Relaxed point defects in AlBe2O2N (R3m)

Each is one defect in a periodic cell, named by the atoms that it adds and removes. Nearby atoms may have rearranged, and its site needn't be the most stable one. Unless it was free, the lattice is the bulk crystal's, which may come from another functional.

O in place of one N atom (Al24Be48N23O49, charge +1), relaxed in r2SCAN:
144
Lattice="8.3179 4.8023 0 0 9.6047 0 0 3.2016 13.3611" pbc="T T T"
O 0 0.02 0.019
O 1.389 2.411 0.031
O 0 4.828 0.046
O 2.789 4.793 0.019
O 5.555 4.799 0.03
O 1.364 7.19 0.047
O 4.151 7.198 0.031
O 6.93 7.214 0.03
O 2.763 9.601 0.03
O 5.529 9.596 0.019
O 4.167 12 0.03
O 6.953 11.994 0.046
Al 0 3.204 1.012
Al 2.781 3.196 1.007
Al 1.429 5.578 0.972
Al 4.169 5.599 1.006
Al 6.93 5.613 1.006
Al 2.77 8.003 1.012
Al 5.537 7.998 1.007
Al 0 8.053 0.971
Al 1.388 10.416 1.006
Al 4.149 10.401 1.007
Al 6.889 10.381 0.971
Al 5.547 12.806 1.011
N 0 1.601 2.185
N 1.375 4.024 2.184
N 4.159 4.002 2.185
O 0 6.403 2.183
N 2.747 6.402 2.184
N 5.545 6.404 2.186
N 1.373 8.783 2.184
N 4.159 8.804 2.186
N 6.944 8.828 2.184
N 2.773 11.206 2.186
N 5.571 11.205 2.184
N 6.945 13.585 2.184
Al 1.387 2.395 3.358
Al 0 4.754 3.395
Al 2.772 4.803 3.354
Al 5.54 4.806 3.357
Al 1.428 7.228 3.395
Al 4.165 7.206 3.358
Al 6.931 7.197 3.357
Al 0 9.604 3.353
Al 2.778 9.609 3.358
Al 5.546 9.606 3.354
Al 4.153 12.009 3.358
Al 6.889 12.03 3.395
N 2.768 3.203 4.547
N 1.375 5.609 4.529
N 4.155 5.606 4.548
N 6.931 5.599 4.547
N 0 7.992 4.528
N 5.549 8.006 4.547
N 1.387 10.401 4.547
N 4.162 10.409 4.548
N 6.942 10.412 4.529
N 0 3.195 4.556
N 2.779 8.008 4.556
N 5.539 12.81 4.556
Be 0 1.595 5.293
Be 1.393 3.994 5.298
Be 4.153 4.004 5.294
Be 2.783 6.4 5.297
Be 5.545 6.402 5.294
Be 1.389 8.814 5.297
Be 4.163 8.807 5.293
Be 6.924 8.795 5.297
Be 2.772 11.205 5.294
Be 5.535 11.203 5.297
Be 8.317 11.205 5.29
Be 6.928 13.617 5.297
O 1.386 4.004 6.912
O -0.001 6.403 6.908
O 2.771 6.401 6.911
O 5.545 6.402 6.913
O 1.384 8.804 6.912
O 4.159 8.804 6.912
O 6.931 8.806 6.911
O -0.001 11.205 6.912
O 2.772 11.205 6.913
O 5.546 11.204 6.912
O 4.158 13.606 6.913
O 6.933 13.606 6.911
Be -0.001 3.201 7.435
Be 1.385 5.604 7.437
Be 4.16 5.602 7.437
Be 0 8.003 7.437
Be 2.772 8.004 7.436
Be 5.544 8.003 7.437
Be 1.385 10.406 7.437
Be 4.157 10.404 7.437
Be 6.932 10.406 7.437
Be 2.773 12.805 7.437
Be 5.545 12.806 7.435
Be 6.932 15.208 7.437
O 0 3.202 9.074
O 1.385 5.604 9.074
O 4.16 5.603 9.074
O 0 8.004 9.075
O 2.772 8.004 9.074
O 5.546 8.003 9.074
O 1.385 10.404 9.076
O 4.158 10.405 9.074
O 6.932 10.406 9.074
O 2.771 12.805 9.074
O 5.545 12.806 9.074
O 6.932 15.207 9.075
Be 1.387 4.003 9.593
Be 0 6.404 9.596
Be 2.773 6.402 9.593
Be 5.547 6.402 9.596
Be 1.386 8.804 9.594
Be 4.16 8.804 9.593
Be 6.931 8.805 9.593
Be 0 11.205 9.594
Be 2.771 11.204 9.596
Be 5.544 11.204 9.593
Be 4.157 13.606 9.593
Be 6.931 13.606 9.594
O 1.386 4.005 11.236
O 0 6.409 11.243
O 2.775 6.401 11.236
O 5.55 6.4 11.243
O 1.387 8.803 11.242
O 4.161 8.802 11.236
O 6.931 8.808 11.236
O 0 11.207 11.242
O 2.767 11.202 11.243
O 5.542 11.203 11.236
O 4.155 13.605 11.235
O 6.93 13.606 11.242
Be 0 3.212 11.734
Be 1.388 5.606 11.746
Be 4.161 5.6 11.746
Be 0 8.008 11.743
Be 2.781 7.999 11.735
Be 5.549 8.004 11.746
Be 1.383 10.403 11.745
Be 4.157 10.402 11.746
Be 6.93 10.408 11.746
Be 2.769 12.806 11.746
Be 5.536 12.801 11.734
Be 6.935 15.206 11.743

O in place of one N atom (Al24Be48N23O49, charge -1), loosely relaxed in r2SCAN:
144
Lattice="8.3179 4.8023 0 0 9.6047 0 0 3.2016 13.3611" pbc="T T T"
O 5.552 4.797 0.011
O 1.395 7.201 0.011
O 4.161 7.204 0.015
O 2.776 9.599 0.013
O 4.167 12.006 0.013
O 6.936 12.009 0.012
Al 0.005 3.197 0.938
Al 2.782 3.205 0.975
Al 1.399 5.6 0.975
Al 4.166 5.6 1.004
Al 6.942 5.594 0.973
Al 0.01 7.997 1.007
Al 2.776 8 1.013
Al 5.546 8.011 0.975
Al 1.385 10.397 0.973
Al 4.161 10.407 1.004
Al 6.929 10.405 0.974
Al 5.548 12.803 1.01
N 0.004 1.558 2.067
N 1.426 4.019 2.068
N 6.9 8.824 2.063
N 4.168 4.003 2.174
N 0.003 6.384 2.168
N 2.781 6.399 2.172
N 5.555 6.408 2.159
N 1.396 8.802 2.175
N 4.16 8.809 2.174
N 2.77 11.207 2.168
N 5.548 11.203 2.176
N 6.934 13.598 2.172
Al 1.306 2.445 3.279
Al 0.003 4.7 3.279
Al 2.763 4.791 3.337
Al 5.558 4.817 3.34
Al 1.386 7.186 3.336
Al 4.177 7.203 3.339
Al 7.012 7.246 3.276
Al 0.006 9.619 3.333
Al 2.768 9.615 3.344
Al 5.569 9.591 3.338
Al 4.149 12.008 3.341
Al 6.944 11.988 3.342
N 2.74 3.206 4.538
N 1.377 5.565 4.538
N 4.168 5.605 4.54
N 6.961 5.626 4.538
N 0.007 7.995 4.537
N 2.781 8.002 4.536
N 5.584 8.009 4.538
N 1.368 10.428 4.54
N 4.161 10.407 4.539
N 6.948 10.368 4.542
N 5.547 12.808 4.535
Be 4.163 4.008 5.274
Be 0.004 6.365 5.27
Be 2.781 6.4 5.272
Be 5.58 6.418 5.266
Be 1.384 8.798 5.276
Be 4.165 8.811 5.277
Be 2.748 11.22 5.268
Be 5.545 11.203 5.274
Be 6.946 13.6 5.275
Be 0.005 1.584 5.404
Be 1.4 4.003 5.401
Be 6.923 8.806 5.404
O 0.003 3.198 5.594
O 0.004 6.388 6.91
O 2.798 6.426 6.902
O 5.558 6.406 6.905
O 1.4 8.77 6.905
O 4.133 8.81 6.904
O 2.768 11.209 6.906
O 5.527 11.229 6.903
O 4.195 13.613 6.903
O 6.925 13.574 6.903
O 1.551 4.091 7.03
O 6.771 8.897 7.031
O 0.006 11.011 7.03
Be 0.006 3.2 7.257
Be 4.173 5.609 7.413
Be 0.004 7.989 7.414
Be 2.778 8.003 7.417
Be 4.152 10.411 7.415
Be 5.548 12.805 7.418
Be 1.426 5.628 7.457
Be 5.508 8.016 7.459
Be 1.4 10.359 7.459
Be 6.899 10.431 7.459
Be 2.819 12.819 7.458
Be 6.928 15.162 7.458
O 0.006 3.197 9.035
O 1.393 5.63 9.091
O 4.158 5.598 9.062
O 0.004 8.01 9.062
O 2.778 8.004 9.067
O 5.524 7.988 9.093
O 1.417 10.387 9.093
O 4.168 10.4 9.063
O 6.933 10.433 9.094
O 2.803 12.789 9.092
O 5.547 12.806 9.068
O 6.911 15.189 9.092
Be 1.383 3.992 9.555
Be 0.004 6.412 9.591
Be 2.781 6.407 9.589
Be 5.54 6.394 9.594
Be 1.395 8.8 9.591
Be 4.162 8.803 9.591
Be 6.945 8.794 9.554
Be 0.004 11.21 9.556
Be 2.787 11.198 9.597
Be 5.545 11.209 9.591
Be 4.164 13.605 9.591
Be 6.93 13.602 9.59
O 1.39 3.994 11.21
O 0.003 6.406 11.222
O 2.788 6.406 11.222
O 5.546 6.398 11.231
O 1.393 8.8 11.224
O 4.167 8.81 11.225
O 6.936 8.796 11.209
O 0.004 11.195 11.211
O 2.781 11.201 11.235
O 5.539 11.208 11.224
O 4.16 13.612 11.225
O 6.933 13.602 11.224
Be 0.004 3.189 11.719
Be 1.395 5.597 11.715
Be 4.165 5.603 11.744
Be 0.004 8.005 11.729
Be 2.786 8.008 11.734
Be 5.552 8.002 11.735
Be 1.39 10.404 11.736
Be 4.162 10.405 11.746
Be 6.932 10.398 11.717
Be 2.774 12.805 11.736
Be 5.541 12.81 11.735
Be 6.936 15.206 11.736
O 1.403 5.594 13.336
O 0.003 8.013 13.343
O 2.803 8.016 13.348
O 6.923 10.397 13.338
O 0.004 12.771 13.344
O 5.524 12.821 13.35

O in place of one N atom (Al24Be48N23O49, atomic moments summing to 0.5 μB), loosely relaxed in r2SCAN:
144
Lattice="8.3179 4.8023 0 0 9.6047 0 0 3.2016 13.3611" pbc="T T T"
O 1.398 2.396 0
O 0.005 4.807 0.002
O 2.791 4.808 0.006
O 5.55 4.798 0.017
O 1.393 7.204 0.016
O 4.162 7.202 0.018
O 6.93 7.198 0
O 0.005 9.586 0.005
O 2.778 9.601 0.018
O 5.537 9.61 0.005
O 4.166 12.006 0.018
O 6.936 12.006 0.016
Al 0.005 3.199 0.967
Al 2.782 3.203 0.981
Al 1.398 5.605 0.98
Al 4.166 5.602 0.999
Al 6.938 5.596 0.98
Al 0.006 7.999 1
Al 2.778 8 1.003
Al 5.545 8.005 0.98
Al 1.39 10.398 0.979
Al 4.164 10.405 0.999
Al 6.93 10.407 0.98
Al 5.551 12.803 1.002
N 0.005 1.573 2.121
N 1.413 4.014 2.118
N 6.914 8.816 2.119
N 4.166 4.001 2.174
N 0.005 6.4 2.17
N 2.779 6.401 2.176
N 5.549 6.4 2.168
N 1.394 8.802 2.174
N 4.162 8.805 2.174
N 2.78 11.202 2.167
N 5.55 11.205 2.177
N 6.935 13.603 2.173
Al 1.382 2.407 3.269
Al 0.005 4.785 3.27
Al 2.769 4.793 3.335
Al 5.553 4.802 3.337
Al 1.391 7.199 3.336
Al 4.167 7.203 3.337
Al 6.946 7.209 3.27
Al 0.005 9.611 3.333
Al 2.776 9.605 3.338
Al 5.559 9.597 3.335
Al 4.16 12.005 3.337
Al 6.938 12.001 3.337
N 2.742 3.202 4.535
N 1.375 5.57 4.534
N 4.166 5.603 4.539
N 6.955 5.629 4.533
N 0.005 7.998 4.539
N 2.779 8.001 4.54
N 5.584 8.004 4.535
N 1.372 10.432 4.534
N 4.161 10.405 4.539
N 6.951 10.373 4.534
N 5.548 12.805 4.539
O 0.004 3.199 5.195
Be 4.162 4.004 5.277
Be 0.004 6.381 5.274
Be 2.779 6.398 5.276
Be 5.566 6.41 5.274
Be 1.385 8.802 5.277
Be 4.165 8.807 5.277
Be 2.76 11.212 5.274
Be 5.547 11.2 5.277
Be 6.942 13.604 5.277
Be 0.004 1.574 5.37
Be 1.411 4.011 5.37
Be 6.914 8.813 5.37
O 0.004 6.396 6.906
O 2.782 6.408 6.901
O 5.553 6.403 6.905
O 1.394 8.794 6.901
O 4.154 8.803 6.902
O 2.772 11.205 6.905
O 5.544 11.21 6.902
O 4.171 13.605 6.901
O 6.932 13.596 6.901
O 1.451 4.035 6.986
O 6.874 8.837 6.986
O 0.004 11.132 6.985
Be 0.004 3.199 7.392
Be 4.166 5.603 7.422
Be 0.004 7.998 7.422
Be 2.777 8.002 7.422
Be 4.159 10.405 7.422
Be 5.549 12.804 7.422
Be 1.403 5.614 7.451
Be 5.532 8.005 7.451
Be 1.396 10.386 7.451
Be 6.923 10.416 7.451
Be 2.794 12.808 7.451
Be 6.93 15.188 7.451
O 0.004 3.198 9.068
O 1.392 5.615 9.083
O 4.16 5.599 9.063
O 0.004 8.006 9.064
O 2.778 8.002 9.065
O 5.536 7.994 9.082
O 1.404 10.395 9.082
O 4.166 10.401 9.063
O 6.934 10.417 9.082
O 2.79 12.796 9.083
O 5.548 12.804 9.065
O 6.922 15.197 9.082
Be 1.389 3.997 9.582
Be 0.004 6.407 9.593
Be 2.779 6.404 9.591
Be 5.543 6.397 9.596
Be 1.393 8.8 9.592
Be 4.162 8.802 9.592
Be 6.937 8.8 9.582
Be 0.004 11.202 9.582
Be 2.783 11.199 9.596
Be 5.547 11.206 9.592
Be 4.164 13.605 9.592
Be 6.933 13.602 9.592
O 1.391 3.996 11.225
O 0.004 6.403 11.228
O 2.783 6.403 11.228
O 5.547 6.399 11.233
O 1.392 8.8 11.228
O 4.163 8.806 11.228
O 6.935 8.799 11.225
O 0.004 11.2 11.225
O 2.779 11.202 11.233
O 5.543 11.206 11.228
O 4.163 13.608 11.228
O 6.934 13.602 11.228
Be 0.004 3.194 11.734
Be 1.393 5.6 11.73
Be 4.165 5.601 11.744
Be 0.004 8.003 11.735
Be 2.782 8.005 11.738
Be 5.549 8.002 11.739
Be 1.391 10.403 11.738
Be 4.161 10.403 11.744
Be 6.933 10.402 11.729
Be 2.778 12.804 11.74
Be 5.545 12.807 11.738
Be 6.936 15.206 11.739

O in place of one N atom (Al24Be48N23O49, charge -3), loosely relaxed in r2SCAN:
144
Lattice="8.3179 4.8023 0 0 9.6047 0 0 3.2016 13.3611" pbc="T T T"
O 4.153 7.211 -0.001
O 2.774 9.6 -0.001
O 4.162 12.007 0.004
Al 0 3.2 0.941
Al 2.781 3.204 0.988
Al 1.393 5.609 0.973
Al 4.164 5.607 0.999
Al 6.933 5.596 0.966
Al 2.768 8.004 1.014
Al 5.542 8.001 0.978
Al 1.387 10.396 0.981
Al 4.144 10.414 1.017
Al 6.931 10.414 0.983
Al 5.542 12.812 1.013
Al 8.316 12.803 0.997
N 1.419 4.025 2.055
N 0.004 6.399 2.132
N 2.773 6.394 2.148
N 5.551 6.403 2.129
N 8.317 6.364 2.053
N 1.375 8.805 2.15
N 4.153 8.805 2.149
N 6.905 8.822 2.054
N 6.938 13.611 2.144
N 4.151 4.013 2.151
N 2.756 11.212 2.153
N 5.54 11.211 2.151
Al 1.319 2.441 3.279
Al 2.755 4.792 3.347
Al 5.548 4.845 3.316
Al 1.35 7.179 3.318
Al 7.016 7.256 3.299
Al 8.313 9.503 3.306
Al 5.559 9.597 3.312
Al 8.317 14.428 3.341
Al 4.138 7.232 3.37
Al 2.778 9.583 3.384
Al 4.177 12.013 3.383
Al 6.896 12.01 3.371
N 5.581 7.945 4.424
N 6.998 10.406 4.431
N 2.735 3.208 4.54
N 1.363 5.551 4.531
N 4.146 5.624 4.531
N 6.965 5.649 4.527
N 2.676 7.951 4.462
N 1.364 10.431 4.539
N 4.13 10.422 4.475
N 8.293 12.808 4.53
N 5.538 12.922 4.461
Be 4.191 4.013 5.248
Be 2.763 6.433 5.243
Be 5.574 6.428 5.234
Be 1.391 8.773 5.248
Be 2.765 11.209 5.249
Be 8.31 11.169 5.235
Be 6.902 13.601 5.244
Be 1.357 3.993 5.387
Be 8.311 6.432 5.386
Be 4.654 9.02 5.464
Be 6.667 8.955 5.479
Be 5.605 10.665 5.467
O 8.266 8.033 5.594
O 0.001 6.383 6.901
O 2.784 6.415 6.897
O 5.564 6.413 6.899
O 1.393 8.762 6.898
O 2.787 11.198 6.905
O 4.199 13.622 6.897
O 6.927 13.591 6.897
O 1.554 4.078 7.028
O 4.104 8.759 7.009
O 0.018 11.021 7.027
O 5.558 11.276 7.009
Be 0.001 3.202 7.224
O 6.894 8.828 7.268
Be 1.422 5.614 7.44
Be 4.172 5.614 7.39
Be 2.764 7.984 7.41
Be 1.407 10.353 7.437
Be 4.184 10.391 7.426
Be 2.829 12.816 7.437
Be 5.557 12.825 7.41
Be 8.315 12.792 7.391
Be 6.939 15.173 7.44
Be 5.529 8.023 7.501
Be 6.909 10.412 7.503
O 0.053 3.169 9.108
O 1.392 5.623 9.09
O 4.154 5.598 9.056
O 0.002 8.013 9.057
O 2.757 7.988 9.084
O 5.508 7.963 9.141
O 1.427 10.377 9.087
O 4.173 10.399 9.09
O 6.946 10.458 9.143
O 2.818 12.786 9.087
O 5.55 12.83 9.084
O 6.915 15.193 9.089
Be 6.965 8.782 9.522
Be 1.393 3.979 9.56
Be 0.01 6.418 9.596
Be 2.776 6.401 9.585
Be 5.537 6.387 9.6
Be 1.394 8.795 9.584
Be 4.153 8.792 9.592
Be 0.02 11.207 9.56
Be 2.793 11.195 9.589
Be 5.55 11.222 9.594
Be 4.168 13.609 9.586
Be 6.931 13.609 9.586
O 1.403 4 11.215
O 0.015 6.41 11.224
O 2.789 6.402 11.219
O 5.545 6.387 11.234
O 1.391 8.799 11.218
O 4.158 8.811 11.226
O 6.937 8.796 11.206
O 0.004 11.183 11.214
O 2.777 11.205 11.228
O 5.535 11.215 11.229
O 4.16 13.614 11.222
O 6.934 13.601 11.221
Be 0.004 3.19 11.712
Be 1.399 5.597 11.726
Be 0.005 8.005 11.731
Be 2.783 8.007 11.737
Be 5.554 8.002 11.726
Be 1.388 10.404 11.736
Be 4.158 10.408 11.745
Be 6.933 10.396 11.711
Be 2.775 12.808 11.74
Be 5.539 12.812 11.744
Be 6.938 15.202 11.739
Be 4.164 5.601 11.75
O 1.399 5.597 13.332
O 0.001 8.016 13.331
O 2.796 8.016 13.336
O 5.546 7.995 13.348
O 6.924 10.4 13.322
O 0.003 12.778 13.325
O 5.519 12.825 13.349
O 1.394 10.411 13.352
O 6.923 15.21 13.358

O in place of one N atom (Al24Be48N23O49, charge -2, atomic moments summing to 0.5 μB), loosely relaxed in r2SCAN:
144
Lattice="8.3179 4.8023 0 0 9.6047 0 0 3.2016 13.3611" pbc="T T T"
O 5.55 4.792 0.007
O 1.393 7.2 0.009
O 4.159 7.203 0.015
O 2.776 9.594 0.007
O 4.167 12.006 0.016
O 6.933 12.002 0.008
Al 0.003 3.193 0.938
Al 2.776 3.197 0.989
Al 1.398 5.598 0.978
Al 4.17 5.6 1.014
Al 6.938 5.595 0.974
Al 0.004 7.996 1.015
Al 2.776 7.999 1.02
Al 5.55 8 0.988
Al 1.388 10.397 0.973
Al 4.157 10.402 1.014
Al 6.927 10.401 0.976
Al 5.551 12.801 1.02
N 0.004 1.552 2.014
N 1.426 4.019 2.058
N 6.898 8.824 2.054
N 4.164 4 2.173
N 0.004 6.39 2.166
N 2.78 6.398 2.172
N 5.56 6.4 2.165
N 1.389 8.796 2.171
N 4.162 8.801 2.173
N 2.767 11.202 2.165
N 5.546 11.201 2.171
N 6.937 13.599 2.171
Al 1.254 2.442 3.328
Al 0.001 4.742 3.278
Al 2.749 4.783 3.345
Al 5.559 4.81 3.348
Al 1.387 7.195 3.349
Al 4.196 7.196 3.343
Al 7.078 7.251 3.332
Al 2.77 9.61 3.349
Al 5.577 9.586 3.345
Al 4.132 11.998 3.343
Al 6.938 12 3.349
Al 0.005 9.655 3.368
N 2.727 3.202 4.543
N 4.161 5.598 4.537
N 0.004 7.992 4.541
N 2.801 7.985 4.532
N 5.599 8.004 4.543
N 4.166 10.402 4.538
N 5.526 12.794 4.533
N 1.398 5.61 4.556
N 6.9 5.55 4.573
N 1.432 10.347 4.576
N 6.925 10.418 4.556
Be 0.009 1.647 5.251
Be 4.161 4.008 5.27
Be 0.003 6.379 5.27
Be 2.789 6.404 5.269
Be 5.584 6.399 5.269
Be 1.401 8.789 5.281
Be 4.168 8.811 5.271
Be 2.744 11.198 5.27
Be 5.536 11.209 5.27
Be 6.928 13.594 5.281
Be 1.381 4.036 5.386
Be 6.953 8.839 5.378
O 0.008 3.248 5.634
O 0.004 6.388 6.918
O 2.807 6.431 6.911
O 5.556 6.409 6.913
O 1.4 8.759 6.916
O 4.126 8.812 6.906
O 2.771 11.212 6.914
O 5.519 11.234 6.911
O 4.202 13.615 6.906
O 6.927 13.562 6.915
O 1.577 4.107 7.036
O 6.752 8.908 7.032
O 0.005 11.021 7.009
Be 0.005 3.186 7.24
Be 4.178 5.61 7.411
Be 0.004 7.986 7.414
Be 2.778 8.003 7.418
Be 5.507 8.022 7.449
Be 1.383 10.364 7.434
Be 4.149 10.413 7.412
Be 5.549 12.806 7.418
Be 6.944 15.167 7.434
Be 1.434 5.63 7.455
Be 6.894 10.431 7.454
Be 2.822 12.824 7.451
O 0.005 3.199 9.032
O 1.395 5.634 9.096
O 4.159 5.596 9.065
O 0.004 8.011 9.068
O 2.781 8.004 9.072
O 5.521 7.985 9.092
O 1.416 10.388 9.086
O 4.168 10.398 9.065
O 6.932 10.436 9.095
O 2.806 12.788 9.094
O 5.546 12.806 9.072
O 6.911 15.19 9.086
Be 1.383 3.991 9.547
Be 6.944 8.793 9.546
Be 0.004 11.208 9.543
Be 0.004 6.414 9.589
Be 2.783 6.407 9.59
Be 5.542 6.393 9.591
Be 1.396 8.803 9.587
Be 4.163 8.802 9.591
Be 2.784 11.196 9.591
Be 5.544 11.209 9.589
Be 4.163 13.605 9.592
Be 6.93 13.605 9.586
O 1.39 3.991 11.203
O 0.004 6.405 11.218
O 2.791 6.406 11.221
O 5.547 6.397 11.231
O 1.396 8.799 11.221
O 4.168 8.81 11.225
O 6.936 8.793 11.202
O 0.004 11.191 11.202
O 2.779 11.199 11.232
O 5.535 11.209 11.22
O 4.158 13.613 11.225
O 6.93 13.601 11.221
Be 0.004 3.182 11.72
Be 1.396 5.595 11.717
Be 0.004 8.003 11.728
Be 2.789 8.007 11.742
Be 5.554 8.001 11.737
Be 1.388 10.402 11.738
Be 6.93 10.397 11.716
Be 2.772 12.804 11.737
Be 5.537 12.809 11.74
Be 6.938 15.204 11.737
Be 4.165 5.603 11.752
Be 4.161 10.405 11.751
O 1.41 5.595 13.324
O 0.004 8.014 13.335
O 2.809 8.016 13.349
O 6.916 10.397 13.323
O 0.004 12.756 13.332
O 5.517 12.819 13.347
